Relaxed structures: R-3m PdCoO2(01-12) on R32 Ga7Te10(01-12)

9 cells of PdCoO2(01-12) on 1 of Ga7Te10(01-12), with [6-2-4-1] along [01-1-1]; the film is strained by −1.4% and −4.1% in the plane and +2.9% along its normal. The learned potential PET-MAD placed the film on the substrate, for up to three pairs of terminations. DFT then relaxed up to 6 Å on each side of the interface, with the rest of the substrate held and the rest of the film rigid, and the same atoms of each slab alone.

The interface (45 Co, 56 Ga, 90 O, 45 Pd and 80 Te atoms), relaxed in r2SCAN+rVV10:
316
Lattice="10.2237 0 0 0 14.3833 0 0 0 56" pbc="T T F"
Te 0.302 5.993 7.557
Te 7.864 12.611 8.387
Ga 4.647 3.674 8.451
Ga 9.065 10.288 8.667
Te 8.714 2.454 8.798
Te 7.324 8.446 8.779
Te 1.292 10.125 9.054
Ga 9.472 0.109 9.242
Te 4.728 0.679 9.159
Ga 1.19 7.513 9.309
Te 3.774 7.214 9.897
Te 2.015 3.575 10.028
Ga 6.684 1.876 10.375
Te 4.523 11.44 10.528
Te 1.132 13.74 10.834
Ga 6.935 12.198 10.93
Ga 2.994 1.349 11.018
Te 6.25 4.316 11.201
Ga 8.119 8.37 11.24
Ga 3.726 4.992 11.369
Te 10.017 6.6 11.502
Ga 4.259 9.128 11.656
Te 8.829 10.8 12.181
Te 7.218 0.077 12.306
Ga 9.834 0.29 12.846
Te 9.843 2.925 12.897
Te 6.194 7.913 13.013
Te 2.182 9.566 13.291
Te 3.702 1.228 13.521
Ga 1.039 7.192 13.759
Te 3.054 5.436 13.917
Ga 7.157 10.139 14.14
Ga 1.985 3.023 14.15
Te 5.43 11.927 14.762
Te 0.318 13.109 14.762
Ga 8.876 3.023 15.375
Ga 3.703 10.139 15.384
Te 7.806 5.436 15.608
Ga 9.821 7.192 15.766
Te 7.158 1.228 16.003
Te 8.678 9.566 16.234
Te 4.666 7.913 16.511
Te 1.009 2.889 16.631
Ga 1.062 0.242 16.715
Te 3.673 0 17.209
Te 2.024 10.773 17.36
Te 4.481 4.233 17.752
Ga 6.587 9.157 17.845
Te 0.924 6.572 18.007
Ga 6.927 4.984 18.09
Ga 7.956 1.222 18.438
Ga 2.798 8.413 18.352
Ga 3.827 12.176 18.7
Te 9.83 13.764 18.783
Ga 4.167 1.965 18.945
Te 6.273 11.425 19.039
Te 8.73 3.581 19.43
Te 7.081 7.192 19.581
Ga 9.692 7.434 20.076
Te 9.745 10.081 20.159
Te 6.088 0.721 20.279
Te 2.076 2.375 20.557
Te 3.596 8.42 20.787
Ga 0.933 0 21.025
Te 2.948 12.628 21.183
Ga 7.051 2.947 21.406
Ga 1.878 10.214 21.416
Te 5.324 4.735 22.028
Te 0.212 5.918 22.028
Ga 8.77 10.214 22.64
Ga 3.597 2.947 22.65
Te 7.7 12.628 22.874
Ga 9.715 0 23.032
Te 7.052 8.42 23.269
Te 8.572 2.375 23.499
Te 4.56 0.721 23.777
Te 0.903 10.081 23.897
Ga 0.956 7.434 23.981
Te 3.567 7.192 24.475
Te 1.918 3.581 24.626
Te 4.375 11.425 25.017
Ga 6.481 1.965 25.111
Te 0.818 13.764 25.273
Ga 6.821 12.176 25.356
Ga 2.692 1.222 25.618
Ga 7.85 8.413 25.704
Ga 3.721 4.984 25.966
Te 9.724 6.572 26.049
Ga 4.061 9.157 26.211
Te 6.167 4.233 26.305
Te 8.624 10.773 26.696
Te 6.975 0 26.847
Ga 9.586 0.242 27.341
Te 9.639 2.889 27.425
Te 5.982 7.913 27.545
Te 1.97 9.566 27.823
Te 3.49 1.228 28.053
Ga 0.827 7.192 28.291
Te 2.842 5.436 28.448
Ga 1.772 3.023 28.682
Ga 6.945 10.139 28.672
Te 5.218 11.927 29.294
Te 0.106 13.109 29.294
Ga 8.664 3.023 29.906
Ga 3.491 10.139 29.916
Te 7.594 5.436 30.14
Ga 9.609 7.192 30.297
Te 6.946 1.228 30.535
Te 8.466 9.566 30.765
Te 4.479 7.897 30.92
Te 0.784 2.858 31.175
Ga 0.799 0.19 31.339
Te 1.796 10.86 31.832
Te 3.433 0.111 31.88
Ga 6.329 9.176 32.327
Te 4.224 4.191 32.447
Te 0.735 6.539 32.525
Ga 6.704 4.96 32.59
Ga 2.548 8.462 32.655
Ga 7.712 1.236 33.016
Ga 3.755 12.16 33.081
Te 9.528 13.689 33.43
Te 6.181 11.467 33.482
Ga 3.794 1.971 33.821
Te 8.564 3.64 33.927
Ga 9.335 7.863 34.026
Te 6.849 7.208 34.094
Te 3.509 8.417 34.942
Te 5.95 0.891 35.012
Te 1.625 2.323 35.342
Te 9.398 9.986 35.377
Ga 0.919 14.176 35.542
Te 2.848 12.37 35.598
Ga 6.639 3.422 35.746
Te 4.663 5.082 36.033
Ga 1.748 9.855 36.139
O 7.502 3.854 37.42
O 0.674 13.556 37.384
O 3.031 0.694 37.545
O 9.821 5.487 37.493
O 6.4 10.279 37.519
O 8.662 11.927 37.509
O 5.244 2.296 37.61
O 1.863 7.082 37.562
O 4.146 8.695 37.62
Co 9.277 3.864 38.131
Co 8.137 10.258 38.104
Co 0.13 11.88 38.144
Co 2.481 13.429 38.095
Co 4.707 0.655 38.204
Pd 9.803 0.654 38.155
Pd 1.889 2.181 38.158
Co 6.979 2.213 38.217
Co 1.285 5.484 38.182
Pd 6.458 5.452 38.152
Pd 8.753 6.999 38.168
Co 3.585 7.058 38.199
Pd 0.791 8.612 38.181
Co 5.865 8.685 38.198
Pd 3.055 10.2 38.245
Pd 5.339 11.78 38.189
Pd 7.593 13.405 38.197
Pd 4.145 3.783 38.272
O 0.796 3.741 38.745
O 7.661 8.546 38.745
O 1.926 11.753 38.741
O 6.493 0.535 38.802
O 8.752 2.16 38.767
O 3.063 5.343 38.798
O 5.38 6.957 38.791
O 9.912 10.175 38.752
O 4.22 13.313 38.765
O 8.945 4.282 39.941
O 7.826 10.682 39.927
O 2.137 13.881 39.922
O 4.414 1.079 39.98
O 6.679 2.691 39.998
O 0.998 5.878 39.973
O 3.28 7.484 39.99
O 5.566 9.08 39.981
O 10.095 12.295 39.956
Co 1.626 12.201 40.55
Pd 1.066 1.008 40.554
Co 6.171 0.998 40.593
Pd 3.326 2.593 40.571
Co 8.443 2.604 40.576
Co 0.483 4.195 40.564
Pd 5.603 4.199 40.61
Co 2.758 5.8 40.584
Pd 7.87 5.793 40.551
Co 5.046 7.397 40.585
Pd 10.146 7.396 40.571
Pd 2.196 8.996 40.602
Co 7.326 8.999 40.558
Pd 4.478 10.594 40.583
Co 9.581 10.606 40.557
Pd 6.743 12.185 40.566
Co 3.893 13.781 40.566
Pd 9.015 13.796 40.582
O 7.933 0.919 41.194
O 10.203 2.515 41.181
O 2.244 4.11 41.182
O 4.52 5.716 41.196
O 6.807 7.314 41.184
O 9.078 8.919 41.176
O 1.114 10.518 41.184
O 3.382 12.102 41.178
O 5.656 13.692 41.19
O 5.848 1.463 42.392
O 8.122 3.063 42.385
O 0.168 4.659 42.377
O 2.44 6.258 42.39
O 4.714 7.857 42.388
O 6.987 9.455 42.377
O 9.256 11.053 42.378
O 1.306 12.652 42.376
O 3.576 14.248 42.379
Pd 2.498 1.377 42.99
Co 7.609 1.376 42.991
Pd 4.77 2.975 42.99
Co 9.881 2.974 42.991
Co 1.929 4.572 42.991
Pd 7.042 4.574 42.99
Co 4.201 6.17 42.991
Pd 9.314 6.172 42.99
Pd 1.363 7.77 42.99
Co 6.473 7.769 42.991
Pd 3.634 9.368 42.99
Co 8.745 9.367 42.991
Co 0.793 10.965 42.991
Pd 5.906 10.966 42.99
Co 3.065 12.563 42.991
Pd 8.178 12.564 42.99
Pd 0.227 14.163 42.99
Co 5.337 14.161 42.991
O 9.37 1.288 43.596
O 1.418 2.886 43.596
O 3.69 4.484 43.596
O 5.962 6.082 43.596
O 8.234 7.68 43.596
O 0.282 9.279 43.596
O 2.554 10.877 43.596
O 4.826 12.475 43.596
O 7.098 14.073 43.596
O 5.018 0.23 44.794
O 7.29 1.829 44.794
O 9.562 3.427 44.794
O 1.61 5.025 44.794
O 3.882 6.623 44.794
O 6.154 8.221 44.794
O 8.426 9.819 44.794
O 0.474 11.418 44.794
O 2.746 13.016 44.794
Pd 1.666 0.145 45.389
Co 6.776 0.149 45.414
Pd 3.937 1.743 45.389
Co 9.047 1.747 45.414
Co 1.096 3.345 45.414
Pd 6.209 3.341 45.389
Co 3.368 4.943 45.414
Pd 8.481 4.939 45.389
Pd 0.529 6.537 45.389
Co 5.64 6.542 45.414
Pd 2.801 8.136 45.389
Co 7.912 8.14 45.414
Pd 5.073 9.734 45.389
Co 10.183 9.738 45.414
Co 2.232 11.336 45.414
Pd 7.345 11.332 45.389
Co 4.504 12.934 45.414
Pd 9.617 12.93 45.389
O 8.535 0.063 46.008
O 0.583 1.661 46.008
O 2.855 3.259 46.008
O 5.127 4.857 46.008
O 7.399 6.455 46.008
O 9.671 8.053 46.008
O 1.719 9.651 46.008
O 3.991 11.25 46.008
O 6.263 12.848 46.008
O 6.469 0.583 47.239
O 8.741 2.181 47.239
O 0.79 3.78 47.239
O 3.062 5.378 47.239
O 5.333 6.976 47.239
O 7.605 8.574 47.239
O 9.877 10.172 47.239
O 1.925 11.77 47.239
O 4.197 13.368 47.239
Co 8.271 0.438 47.801
Pd 3.089 0.538 47.761
Co 0.319 2.036 47.801
Pd 5.361 2.136 47.761
Co 2.591 3.634 47.801
Pd 7.633 3.734 47.761
Co 4.863 5.232 47.801
Pd 9.905 5.332 47.761
Co 7.135 6.83 47.801
Pd 1.953 6.93 47.761
Co 9.407 8.429 47.801
Pd 4.225 8.528 47.761
Co 1.455 10.027 47.801
Pd 6.497 10.126 47.761
Co 3.727 11.625 47.801
Pd 8.769 11.725 47.761
Co 5.999 13.223 47.801
Pd 0.817 13.323 47.761
O 9.976 0.431 48.441
O 2.024 2.029 48.441
O 4.296 3.627 48.441
O 6.568 5.225 48.441
O 8.84 6.823 48.441
O 0.888 8.421 48.441
O 3.16 10.02 48.441
O 5.432 11.618 48.441
O 7.704 13.216 48.441

The strained slab of R-3m PdCoO2(01-12) alone (45 Co, 90 O and 45 Pd atoms), relaxed in r2SCAN+rVV10:
180
Lattice="10.2237 0 0 0 14.3833 0 0 0 24" pbc="T T F"
O 2.953 0.74 6.572
O 5.225 2.338 6.572
O 7.497 3.936 6.573
O 9.769 5.535 6.572
O 1.818 7.133 6.573
O 4.089 8.731 6.572
O 6.361 10.329 6.572
O 8.633 11.927 6.572
O 0.681 13.525 6.573
Pd 9.838 0.639 7.22
Co 4.666 0.72 7.193
Pd 1.886 2.237 7.22
Co 6.938 2.318 7.193
Pd 4.158 3.835 7.22
Co 9.21 3.916 7.193
Pd 6.43 5.433 7.22
Co 1.258 5.514 7.193
Pd 8.702 7.031 7.22
Co 3.53 7.112 7.193
Pd 0.75 8.629 7.22
Co 5.802 8.71 7.193
Pd 3.022 10.227 7.22
Co 8.073 10.309 7.193
Pd 5.294 11.826 7.22
Co 0.122 11.907 7.193
Pd 7.566 13.424 7.22
Co 2.394 13.505 7.193
O 6.462 0.581 7.769
O 8.734 2.179 7.769
O 0.782 3.777 7.769
O 3.054 5.375 7.769
O 5.326 6.974 7.769
O 7.598 8.572 7.769
O 9.87 10.17 7.769
O 1.918 11.768 7.769
O 4.19 13.366 7.769
O 4.394 1.107 8.987
O 6.666 2.705 8.987
O 8.938 4.303 8.987
O 0.986 5.901 8.987
O 3.258 7.499 8.987
O 5.53 9.098 8.987
O 7.802 10.696 8.987
O 10.074 12.294 8.987
O 2.122 13.892 8.987
Pd 1.043 1.02 9.591
Co 6.155 1.019 9.578
Pd 3.315 2.618 9.591
Co 8.427 2.617 9.578
Co 0.475 4.215 9.578
Pd 5.587 4.216 9.591
Co 2.747 5.814 9.578
Pd 7.858 5.814 9.591
Co 5.019 7.412 9.578
Pd 10.13 7.413 9.591
Pd 2.179 9.011 9.591
Co 7.29 9.01 9.578
Pd 4.45 10.609 9.591
Co 9.562 10.608 9.578
Co 1.611 12.206 9.578
Pd 6.722 12.207 9.591
Co 3.883 13.804 9.578
Pd 8.994 13.805 9.591
O 7.915 0.932 10.192
O 10.187 2.53 10.192
O 2.235 4.128 10.192
O 4.507 5.727 10.192
O 6.779 7.325 10.192
O 9.051 8.923 10.192
O 1.099 10.521 10.192
O 3.371 12.119 10.192
O 5.643 13.717 10.192
O 5.834 1.475 11.395
O 8.106 3.073 11.395
O 0.154 4.672 11.395
O 2.426 6.27 11.395
O 4.698 7.868 11.395
O 6.97 9.466 11.395
O 9.242 11.064 11.395
O 1.29 12.662 11.395
O 3.562 14.26 11.395
Pd 2.483 1.39 12
Co 7.593 1.388 12
Pd 4.755 2.988 12
Co 9.865 2.986 12
Co 1.914 4.585 12
Pd 7.027 4.586 12
Co 4.186 6.183 12
Pd 9.299 6.184 12
Pd 1.347 7.782 12
Co 6.458 7.781 12
Pd 3.619 9.38 12
Co 8.729 9.379 12
Co 0.778 10.977 12
Pd 5.891 10.979 12
Co 3.05 12.575 12
Pd 8.163 12.577 12
Pd 0.211 14.175 12
Co 5.322 14.173 12
O 9.354 1.3 12.605
O 1.403 2.898 12.605
O 3.675 4.496 12.605
O 5.947 6.095 12.605
O 8.219 7.693 12.605
O 0.267 9.291 12.605
O 2.539 10.889 12.605
O 4.811 12.487 12.605
O 7.083 14.085 12.605
O 5.003 0.243 13.803
O 7.274 1.841 13.803
O 9.546 3.439 13.803
O 1.595 5.037 13.803
O 3.866 6.635 13.803
O 6.138 8.233 13.803
O 8.41 9.832 13.803
O 0.459 11.43 13.803
O 2.731 13.028 13.803
Pd 1.65 0.157 14.399
Co 6.76 0.161 14.424
Pd 3.922 1.755 14.399
Co 9.032 1.759 14.424
Co 1.08 3.357 14.424
Pd 6.194 3.353 14.399
Co 3.352 4.956 14.424
Pd 8.466 4.952 14.399
Pd 0.514 6.55 14.399
Co 5.624 6.554 14.424
Pd 2.786 8.148 14.399
Co 7.896 8.152 14.424
Pd 5.058 9.746 14.399
Co 10.168 9.75 14.424
Co 2.216 11.348 14.424
Pd 7.33 11.344 14.399
Co 4.488 12.946 14.424
Pd 9.601 12.942 14.399
O 8.519 0.075 15.017
O 0.567 1.673 15.017
O 2.839 3.271 15.017
O 5.111 4.869 15.017
O 7.383 6.467 15.017
O 9.655 8.066 15.017
O 1.703 9.664 15.017
O 3.975 11.262 15.017
O 6.247 12.86 15.017
O 6.454 0.596 16.249
O 8.726 2.194 16.249
O 0.774 3.792 16.249
O 3.046 5.39 16.249
O 5.318 6.988 16.249
O 7.59 8.586 16.249
O 9.861 10.184 16.249
O 1.91 11.783 16.249
O 4.182 13.381 16.249
Pd 3.073 0.55 16.77
Co 8.255 0.45 16.811
Co 0.304 2.048 16.811
Pd 5.345 2.148 16.77
Co 2.576 3.647 16.811
Pd 7.617 3.746 16.77
Co 4.848 5.245 16.811
Pd 9.889 5.344 16.77
Co 7.12 6.843 16.811
Pd 1.937 6.942 16.77
Co 9.391 8.441 16.811
Pd 4.209 8.541 16.77
Co 1.44 10.039 16.811
Pd 6.481 10.139 16.77
Co 3.712 11.637 16.811
Pd 8.753 11.737 16.77
Co 5.984 13.235 16.811
Pd 0.801 13.335 16.77
O 9.96 0.443 17.45
O 2.008 2.041 17.45
O 4.28 3.639 17.45
O 6.552 5.238 17.45
O 8.824 6.836 17.45
O 0.873 8.434 17.45
O 3.144 10.032 17.45
O 5.416 11.63 17.45
O 7.688 13.228 17.45
